Relaxed crystal structures

NaO (P-62m), relaxed in PBE:
{"group": "P-62m", "cell": {"a": 6.277, "c": 4.508}, "sites": [["Na", "3f", 0.3004, 0, 0], ["Na", "3g", 0.6349, 0, 0.5], ["O", "2e", 0, 0, 0.33], ["O", "4h", "1/3", "2/3", 0.1718]]}

Na5InO4 (Pmmn), relaxed in PBE:
{"group": "Pmmn", "origin": 2, "cell": {"a": 7.702, "b": 7.455, "c": 5.531}, "sites": [["In", "2a", 0.25, 0.25, 0.2215], ["Na", "2b", 0.25, 0.75, 0.1961], ["Na", "8g", 0.9443, 0.9895, 0.2554], ["O", "4e", 0.25, 0.0119, 0.4221], ["O", "4f", 0.0175, 0.25, 0.0182]]}

RbNaO (P4/nmm), relaxed in PBE:
{"group": "P4/nmm", "origin": 2, "cell": {"a": 4.122, "c": 6.648}, "sites": [["Na", "2a", 0.75, 0.25, 0], ["O", "2c", 0.25, 0.25, 0.1946], ["Rb", "2c", 0.25, 0.25, 0.6427]]}

Rb2Na8O5 (I4/mmm), relaxed in PBE:
{"group": "I4/mmm", "cell": {"a": 3.986, "c": 30.759}, "sites": [["O", "2a", 0, 0, 0], ["Na", "8g", 0, 0.5, 0.0453], ["O", "4e", 0, 0, 0.4092], ["Na", "8g", 0, 0.5, 0.1354], ["O", "4e", 0, 0, 0.1801], ["Rb", "4e", 0, 0, 0.284]]}

K2Na8O5 (I4/mmm), relaxed in PBE:
{"group": "I4/mmm", "cell": {"a": 3.972, "c": 29.571}, "sites": [["O", "2a", 0, 0, 0], ["Na", "8g", 0, 0.5, 0.0472], ["O", "4e", 0, 0, 0.4054], ["Na", "8g", 0, 0.5, 0.141], ["O", "4e", 0, 0, 0.1872], ["K", "4e", 0, 0, 0.2789]]}

Na3BO3 (P63/m), relaxed in PBE:
{"group": "P6_3/m", "cell": {"a": 6.513, "c": 4.827}, "sites": [["B", "2c", "1/3", "2/3", 0.25], ["O", "6h", 0.3043, 0.8664, 0.25], ["Na", "6h", 0.3636, 0.2644, 0.25]]}

NaO (Cmce), relaxed in PBE:
{"group": "Cmce", "cell": {"a": 6.085, "b": 6.226, "c": 5.693}, "sites": [["Na", "8e", 0.25, 0.1548, 0.25], ["O", "8f", 0, 0.0947, 0.914]]}

Na4O(O2) (C2/m), relaxed in PBE:
{"group": "C2/m", "cell": {"a": 5.824, "b": 5.891, "c": 5.817, "beta": 98.59}, "sites": [["Na", "8j", 0.6991, 0.26, 0.2602], ["O", "4i", 0.9056, 0, 0.078], ["O", "2d", 0, 0.5, 0.5]]}

RbNa5O3 (P3m1), relaxed in PBE:
{"group": "P3m1", "cell": {"a": 3.95, "c": 11.756}, "sites": [["O", "1a", 0, 0, 0], ["O", "1b", "1/3", "2/3", 0.276], ["O", "1c", "2/3", "1/3", 0.5524], ["Na", "1b", "1/3", "2/3", 0.0754], ["Na", "1a", 0, 0, 0.2147], ["Na", "1c", "2/3", "1/3", 0.352], ["Na", "1b", "1/3", "2/3", 0.4894], ["Rb", "1a", 0, 0, 0.68], ["Na", "1c", "2/3", "1/3", 0.942]]}

KNa5O3 (P3m1), relaxed in PBE:
{"group": "P3m1", "cell": {"a": 3.97, "c": 10.82}, "sites": [["O", "1a", 0, 0, 0], ["O", "1b", "1/3", "2/3", 0.2998], ["O", "1c", "2/3", "1/3", 0.599], ["Na", "1b", "1/3", "2/3", 0.0828], ["Na", "1a", 0, 0, 0.2334], ["Na", "1c", "2/3", "1/3", 0.3821], ["Na", "1b", "1/3", "2/3", 0.5305], ["K", "1a", 0, 0, 0.7163], ["Na", "1c", "2/3", "1/3", 0.9383]]}

KNa5O3 (P21/m), relaxed in PBE:
{"group": "P2_1/m", "cell": {"a": 6.898, "b": 3.973, "c": 10.858, "beta": 89.01}, "sites": [["K", "2e", 0.1136, 0.75, 0.0873], ["Na", "2e", 0.5838, 0.25, 0.1414], ["O", "2e", 0.9174, 0.25, 0.1976], ["O", "2e", 0.4348, 0.75, 0.2068], ["Na", "2e", 0.2421, 0.25, 0.2814], ["Na", "2e", 0.771, 0.75, 0.273], ["Na", "2e", 0.9096, 0.25, 0.4292], ["Na", "2e", 0.4283, 0.75, 0.4228], ["O", "2e", 0.2474, 0.25, 0.499]]}

KNa5O3 (C2/m), relaxed in PBE:
{"group": "C2/m", "cell": {"a": 22.619, "b": 3.971, "c": 6.904, "beta": 106.76}, "sites": [["K", "4i", 0.2941, 0, 0.655], ["Na", "4i", 0.8198, 0, 0.1537], ["Na", "4i", 0.8903, 0, 0.8858], ["Na", "4i", 0.3869, 0, 0.4035], ["Na", "4i", 0.9631, 0, 0.6275], ["Na", "4i", 0.4626, 0, 0.1356], ["O", "4i", 0.8491, 0, 0.5161], ["O", "4i", 0.353, 0, 0.0367], ["O", "2a", 0, 0, 0], ["O", "2d", 0, 0.5, 0.5]]}

KNa5O3 (P21/m), relaxed in PBE:
{"group": "P2_1/m", "cell": {"a": 5.754, "b": 4.033, "c": 12.361, "beta": 89.98}, "sites": [["K", "2e", 0.0058, 0.75, 0.0917], ["O", "2e", 0.2911, 0.25, 0.0931], ["Na", "2e", 0.5078, 0.75, 0.0862], ["O", "2e", 0.7532, 0.75, 0.2655], ["Na", "2e", 0.0033, 0.25, 0.2684], ["Na", "2e", 0.5069, 0.25, 0.2571], ["O", "2e", 0.2495, 0.25, 0.4198], ["Na", "2e", -0.0007, 0.75, 0.4229], ["Na", "2e", 0.4988, 0.75, 0.4196]]}

CsNa5O3 (P4/nmm), relaxed in PBE:
{"group": "P4/nmm", "origin": 2, "cell": {"a": 3.95, "c": 20.548}, "sites": [["Na", "2a", 0.75, 0.25, 0], ["O", "2c", 0.25, 0.25, 0.068], ["Na", "4f", 0.75, 0.25, 0.1361], ["O", "2c", 0.25, 0.25, 0.7957], ["Na", "4f", 0.75, 0.25, 0.2715], ["O", "2c", 0.25, 0.25, 0.338], ["Cs", "2c", 0.25, 0.25, 0.5949]]}

KNa2CuO2 (I4mm), relaxed in PBE:
{"group": "I4mm", "cell": {"a": 4.436, "c": 10.723}, "sites": [["Cu", "2a", 0, 0, 0], ["O", "2a", 0, 0, 0.1687], ["O", "2a", 0, 0, 0.8315], ["Na", "4b", 0, 0.5, 0.275], ["K", "2a", 0, 0, 0.5689]]}
